Relaxed point defects in CdSb2 (I4122)

Each is one defect in a periodic cell, named by the atoms that it adds and removes. Nearby atoms may have rearranged, and its site needn't be the most stable one. Unless it was free, the lattice is the bulk crystal's, which may come from another functional.

One interstitial F atom (Cd16FSb32, charge +1), loosely relaxed in HSE06:
49
Lattice="-8.6496 8.6496 0 -8.6496 -8.6496 0 -8.6496 0 10.0822" pbc="T T T"
Sb -12.541 -2.16 0.606
Sb -3.887 -2.131 0.637
Sb -13.304 2.151 0.645
Sb -4.676 2.174 0.607
Cd -8.769 3.876 1.065
Cd -8.558 -4.209 1.192
Sb -2.121 -0.299 1.826
Sb -6.423 0.367 1.835
Sb -10.778 -0.38 1.877
Sb -15.084 0.412 1.914
F -8.098 5.83 2.226
Cd -12.963 -4.3 2.489
Cd -13.021 4.39 2.484
Sb -9.03 -2.159 3.138
Sb -16.857 2.244 3.082
Sb -8.179 2.108 3.167
Sb -17.93 -1.862 3.591
Cd -4.319 -0.015 3.746
Cd -12.938 -0.022 3.792
Sb -15.083 -4.712 4.384
Sb -10.774 -3.955 4.378
Sb -15.08 3.959 4.424
Sb -10.772 4.569 4.366
Cd -8.597 -0.05 5.043
Cd -17.381 0.562 5.27
Sb -13.321 -6.489 5.629
Sb -12.527 6.431 5.599
Sb -12.538 -2.179 5.663
Sb -13.324 2.162 5.651
Cd -17.248 -4.373 6.306
Cd -17.291 4.309 6.28
Sb -19.442 -0.432 6.944
Sb -10.747 -0.408 6.918
Sb -15.053 0.372 6.946
Sb -6.422 0.391 6.895
Cd -12.946 -4.351 7.519
Cd -12.911 4.306 7.545
Sb -16.867 -6.526 8.192
Sb -17.625 -2.163 8.158
Sb -16.846 2.163 8.184
Sb -17.634 6.468 8.171
Cd -21.624 -0.003 8.827
Cd -12.866 0.052 8.813
Sb -15.067 -4.757 9.424
Sb -19.4 -3.925 9.426
Sb -15.073 3.96 9.424
Sb -19.449 4.745 9.402
Cd -25.8 -0.09 10.078
Cd -17.287 0 10.066

One interstitial F atom (Cd16FSb32, charge -1), loosely relaxed in HSE06:
49
Lattice="-8.6496 8.6496 0 -8.6496 -8.6496 0 -8.6496 0 10.0822" pbc="T T T"
Sb -12.499 -2.162 0.628
Sb -3.875 -2.161 0.629
Sb -4.609 2.185 0.557
Sb -13.254 2.134 0.709
Cd -8.592 -4.271 1.295
Cd -8.558 4.351 1.268
Sb -2.108 -0.342 1.839
Sb -6.365 0.396 1.789
Sb -10.73 -0.392 1.907
Sb -15.057 0.371 1.927
Cd -12.986 -4.306 2.508
Cd -12.96 4.366 2.54
Sb -8.152 2.137 3.024
Sb -17.652 -2.099 3.116
Sb -16.859 2.156 3.141
Sb -8.965 -2.133 3.214
Cd -4.286 0.035 3.746
Cd -12.918 -0.042 3.828
Sb -15.108 -4.735 4.396
Sb -10.754 -3.949 4.38
Sb -15.086 3.915 4.425
Sb -10.788 4.825 4.363
Cd -17.286 0.029 5.047
Cd -8.766 0.204 5.073
Sb -13.337 -6.488 5.67
Sb -12.568 -2.244 5.691
Sb -13.299 2.156 5.673
F -9.817 2.151 5.714
Sb -12.566 6.555 5.652
Cd -17.424 -4.519 6.268
Cd -17.29 4.288 6.294
Sb -15.085 0.396 6.92
Sb -6.46 0.412 6.949
Sb -10.786 -0.513 6.967
Sb -19.403 -0.386 6.958
Cd -12.905 4.35 7.518
Cd -12.932 -4.37 7.6
Sb -17.613 -2.196 8.132
Sb -16.858 2.16 8.198
Sb -17.648 6.42 8.224
Sb -16.799 -6.456 8.318
Cd -21.627 -0.008 8.831
Cd -12.941 -0.029 8.796
Sb -19.376 -3.936 9.442
Sb -15.057 3.946 9.411
Sb -19.408 4.667 9.504
Sb -15.009 -4.724 9.559
Cd -25.864 -0.021 10.067
Cd -17.253 -0.049 10.052

One interstitial F atom (Cd16FSb32, atomic moments summing to 0.5 μB), loosely relaxed in HSE06:
49
Lattice="-8.6496 8.6496 0 -8.6496 -8.6496 0 -8.6496 0 10.0822" pbc="T T T"
Sb -12.573 -2.171 0.64
Sb -4.682 2.171 0.605
Sb -3.832 -2.135 0.675
Sb -13.332 2.175 0.659
Cd -8.85 3.754 1.003
Cd -8.62 -4.274 1.225
F -8.062 5.711 1.826
Sb -10.786 -0.388 1.879
Sb -2.064 -0.326 1.908
Sb -15.107 0.408 1.924
Sb -6.422 0.368 1.861
Cd -12.978 -4.314 2.508
Cd -12.894 4.353 2.527
Sb -9.035 -2.162 3.141
Sb -16.842 2.248 3.132
Sb -8.21 2.097 3.17
Sb -17.596 -1.845 3.456
Cd -12.943 -0.011 3.779
Cd -4.293 0.001 3.76
Sb -15.128 -4.704 4.373
Sb -10.777 -3.955 4.393
Sb -15.033 3.962 4.423
Sb -10.675 4.802 4.37
Cd -8.607 -0.057 5.056
Cd -17.433 0.46 5.262
Sb -13.366 -6.48 5.637
Sb -12.547 -2.169 5.652
Sb -13.297 2.147 5.669
Sb -12.542 6.494 5.656
Cd -17.268 -4.341 6.322
Cd -17.253 4.326 6.274
Sb -10.76 -0.41 6.925
Sb -15.032 0.328 6.904
Sb -6.455 0.404 6.935
Sb -19.493 -0.379 7.02
Cd -12.996 -4.326 7.516
Cd -12.931 4.32 7.533
Sb -16.818 2.131 8.147
Sb -16.887 -6.483 8.209
Sb -17.672 -2.148 8.183
Sb -17.637 6.471 8.179
Cd -12.899 0.007 8.839
Cd -21.659 -0.003 8.871
Sb -19.43 -3.923 9.448
Sb -15.072 3.946 9.405
Sb -19.468 4.736 9.359
Sb -15.085 -4.715 9.453
Cd -25.86 -0.043 10.08
Cd -17.268 -0.007 10.075
